Relaxed structures: CsHO

In CsHO, a fraction x of the Cs atoms was replaced by K. Every composition used one cell of 12 atoms with 4 of these sites, and the atoms and the lattice relaxed.

CsHO (Cmc21), relaxed in PBEsol (our DFT code):
{"group": "Cmc2_1", "cell": {"a": 4.301, "b": 11.117, "c": 4.389}, "sites": [["Cs", "4a", 0, 0.1386, 0.998], ["H", "4a", 0, 0.4709, 0.8616], ["O", "4a", 0, 0.4132, 0.0342]]}

CsHO (started in Cmc21), relaxed in r2SCAN-L (VASP):
{"group": "P2_1", "cell": {"a": 4.318, "b": 4.476, "c": 6.086, "beta": 110.77}, "sites": [["Cs", "2a", 0.1388, 0.0037, 0.2776], ["H", "2a", 0.466, 0.1296, 0.9321], ["O", "2a", 0.4056, 0.9729, 0.812]]}

CsHO (started in Cmc21), relaxed in LDA (SIESTA):
{"group": "P2_1", "cell": {"a": 4.203, "b": 4.229, "c": 5.762, "beta": 111.34}, "sites": [["Cs", "2a", 0.1407, 0.9875, 0.281], ["H", "2a", 0.4797, 0.1566, 0.9599], ["O", "2a", 0.4213, 0.9622, 0.8439]]}

Cs3KH4O4 (P1), relaxed in PBEsol (our DFT code):
12
Lattice="-2.1458 5.419 0.0021 -4.2449 0.0179 4.3494 4.2536 -0.0117 4.3578" pbc="T T T"
K -2.221 3.987 2.143
O 1.964 0.697 2.316
O -2.16 1.207 2.333
H -4.235 5.195 3.667
H 0.002 4.995 3.849
O -4.144 4.452 4.318
Cs -4.275 1.541 4.353
Cs 0.019 1.502 4.359
O 0.121 4.473 4.686
H -2.171 0.154 5.853
H 2.154 0.486 6
Cs -2.129 3.876 6.526

CsKH2O2 (P1), relaxed in PBEsol (our DFT code):
12
Lattice="-2.0103 5.938 0.0607 -4.0192 0.0363 4.026 4.0192 0.0367 4.0261" pbc="T T T"
O -2.009 1.203 2.124
Cs -2.01 4.109 2.097
H -4.02 5.78 3.473
H -0.001 5.781 3.473
K -4.019 1.306 4.051
K 0 1.306 4.051
O -4.02 5.125 4.223
O -0.001 5.125 4.223
H -2.01 0.483 5.502
H 2.01 0.484 5.502
Cs -2.01 4.145 6.123
O -2.009 1.24 6.15

CsKH2O2 (P1), relaxed in r2SCAN (our DFT code):
12
Lattice="-2.0109 6.2008 0.0996 -4.0188 0.0646 4.0529 4.019 0.0639 4.0532" pbc="T T T"
O -2.009 1.354 2.096
Cs -2.012 4.264 2.141
H -4.02 6.011 3.552
H -0.001 6.01 3.552
K -4.018 1.333 4.068
K 0 1.332 4.068
O -4.021 5.364 4.277
O -0.002 5.364 4.277
H -2.009 0.617 5.595
H 2.01 0.617 5.596
O -2.008 1.418 6.149
Cs -2.012 4.329 6.194

CsKH2O2 (P1), relaxed in r2SCAN-L (VASP):
12
Lattice="-2.011 6.1414 0.0989 -4.0125 0.066 4.0469 4.0118 0.0607 4.0463" pbc="T T T"
O -2.01 1.338 2.092
Cs -2.008 4.23 2.144
H -4.018 5.953 3.543
H -0.006 5.95 3.543
K -4.014 1.349 4.061
K -0.002 1.347 4.06
O -4.013 5.301 4.276
O -0.001 5.298 4.276
H -2.008 0.595 5.578
H 2.004 0.592 5.577
O -2.011 1.402 6.139
Cs -2.008 4.293 6.191

CsKH2O2 (P1), relaxed in LDA (SIESTA):
12
Lattice="-1.9716 5.5333 0.0319 -3.943 0.0147 3.9592 3.9446 0.0163 3.9608" pbc="T T T"
O -1.971 1.008 2.12
Cs -1.971 3.851 2.082
H -3.943 5.436 3.339
H 0.001 5.437 3.339
K -3.943 1.292 4.024
K 0.001 1.293 4.025
O -3.943 4.78 4.141
O 0.001 4.781 4.142
H -1.971 0.313 5.326
H 1.973 0.314 5.327
Cs -1.97 3.866 6.042
O -1.97 1.023 6.08

CsK3H4O4 (P1), relaxed in PBEsol (our DFT code):
12
Lattice="-2.127 5.2927 -0.015 -4.0433 0.069 4.084 4.0625 -0.0859 4.1022" pbc="T T T"
K -2.092 3.868 2.033
O -2.112 1.243 2.174
H -4.125 5.073 3.439
H -0.071 4.895 3.565
K -0.032 1.408 4.092
K -4.107 1.505 4.057
O -3.98 4.345 4.097
O 0.086 4.292 4.341
H -2.062 0.216 5.513
H 2.046 0.406 5.632
Cs -2.09 3.703 6.152
O -2.209 0.851 6.268

KHO (P21), relaxed in PBEsol (our DFT code):
{"group": "P2_1", "cell": {"a": 3.925, "b": 3.937, "c": 5.485, "beta": 110.94}, "sites": [["H", "2a", 0.4707, 0.1426, 0.9414], ["K", "2a", 0.1396, 0.9939, 0.279], ["O", "2a", 0.3996, 0.9697, 0.7997]]}

KHO (P21), relaxed in LDA (SIESTA):
{"group": "P2_1", "cell": {"a": 3.842, "b": 3.823, "c": 5.251, "beta": 111.45}, "sites": [["H", "2a", 0.4786, 0.6589, 0.9573], ["K", "2a", 0.139, 0.4833, 0.2777], ["O", "2a", 0.4055, 0.4641, 0.8111]]}
